Relaxed point defects in SiNaCa3S3 (P-42m)

Each is one defect in a periodic cell, named by the atoms that it adds and removes. Nearby atoms may have rearranged, and its site needn't be the most stable one. Unless it was free, the lattice is the bulk crystal's, which may come from another functional.

One S vacancy (Ca48Na16S47Si16), relaxed in r2SCAN:
127
Lattice="11.4068 0 0 0 11.4068 0 0 0 22.88" pbc="T T T"
Si 0.929 0.929 0.676
Si 4.818 4.818 0.844
Si 10.614 10.614 0.799
Si 6.598 0.821 0.87
Si 10.538 4.867 0.86
Si 6.523 6.523 0.853
Si 0.821 6.598 0.87
Si 4.867 10.538 0.86
Na 3.941 1.785 1.621
Na 9.714 1.807 1.627
Na 1.785 3.941 1.621
Na 7.467 3.899 1.648
Na 3.899 7.467 1.648
Na 1.807 9.714 1.627
Na 9.602 7.48 1.68
Na 7.48 9.602 1.68
Ca 1.373 1.373 4.33
Ca 7.074 1.356 4.31
S 4.225 1.483 4.336
S 9.937 1.486 4.335
S 1.483 4.225 4.336
S 7.187 4.217 4.346
Ca 4.341 4.341 4.317
Ca 10.045 4.347 4.321
Ca 1.356 7.074 4.31
Ca 7.059 7.059 4.338
S 4.217 7.187 4.346
S 1.486 9.937 4.335
Ca 4.347 10.045 4.321
Ca 10.05 10.05 4.337
S 9.917 7.193 4.358
S 7.193 9.917 4.358
S 1.412 1.412 7.166
Ca 4.265 1.443 7.169
S 7.115 1.407 7.162
Ca 9.967 1.445 7.171
Ca 1.443 4.265 7.169
S 4.295 4.295 7.164
Ca 7.146 4.258 7.173
S 9.999 4.296 7.165
S 1.407 7.115 7.162
Ca 4.258 7.146 7.173
S 7.11 7.11 7.173
Ca 9.964 7.147 7.178
Ca 1.445 9.967 7.171
S 4.296 9.999 7.165
Ca 7.147 9.964 7.178
S 10.002 10.002 7.17
Ca 1.423 1.423 10.02
S 4.274 1.429 10.024
Ca 7.126 1.422 10.017
S 9.979 1.43 10.024
S 1.429 4.274 10.024
Ca 4.28 4.28 10.019
S 7.132 4.272 10.024
Ca 9.984 4.281 10.019
Ca 1.422 7.126 10.017
S 4.272 7.132 10.024
Ca 7.124 7.124 10.021
S 9.977 7.133 10.026
S 1.43 9.979 10.024
Ca 4.281 9.984 10.019
S 7.133 9.977 10.026
Ca 9.985 9.985 10.021
S 1.429 1.429 12.881
Ca 4.28 1.422 12.876
S 7.131 1.428 12.871
Ca 9.984 1.422 12.874
Ca 1.422 4.28 12.876
S 4.272 4.272 12.871
Ca 7.125 4.28 12.874
S 9.978 4.273 12.871
S 1.428 7.131 12.871
Ca 4.28 7.125 12.874
S 7.131 7.131 12.87
Ca 9.983 7.125 12.873
Ca 1.422 9.984 12.874
S 4.273 9.978 12.871
Ca 7.125 9.983 12.873
S 9.978 9.978 12.87
Ca 1.439 1.439 15.72
S 4.282 1.407 15.745
Ca 7.146 1.441 15.713
S 10.005 1.408 15.734
S 1.407 4.282 15.745
Ca 4.259 4.259 15.724
S 7.11 4.292 15.727
Ca 9.963 4.26 15.721
Ca 1.441 7.146 15.713
S 4.292 7.11 15.727
Ca 7.143 7.143 15.717
S 9.998 7.11 15.725
S 1.408 10.005 15.734
Ca 4.26 9.963 15.721
S 7.11 9.998 15.725
Ca 9.964 9.964 15.719
S 7.199 1.48 18.538
S 4.21 4.21 18.541
S 9.927 4.221 18.537
S 1.48 7.199 18.538
S 7.183 7.183 18.544
S 4.221 9.927 18.537
S 9.918 9.918 18.537
Ca 4.404 1.358 18.589
Ca 10.019 1.356 18.577
Ca 7.059 4.344 18.574
Ca 1.358 4.404 18.589
Ca 4.344 7.059 18.574
Ca 10.032 7.067 18.568
Ca 1.356 10.019 18.577
Ca 7.067 10.032 18.568
Na 1.688 1.688 20.845
Na 7.512 1.754 21.239
Na 3.856 3.856 21.247
Na 9.634 3.938 21.225
Na 1.754 7.512 21.239
Na 7.466 7.466 21.247
Na 3.938 9.634 21.225
Na 9.614 9.614 21.242
Si 10.564 0.873 21.932
Si 0.873 10.564 21.932
Si 4.905 0.826 22.023
Si 6.526 4.819 22.017
Si 0.826 4.905 22.023
Si 4.819 6.526 22.017
Si 10.508 6.596 22.052
Si 6.596 10.508 22.052
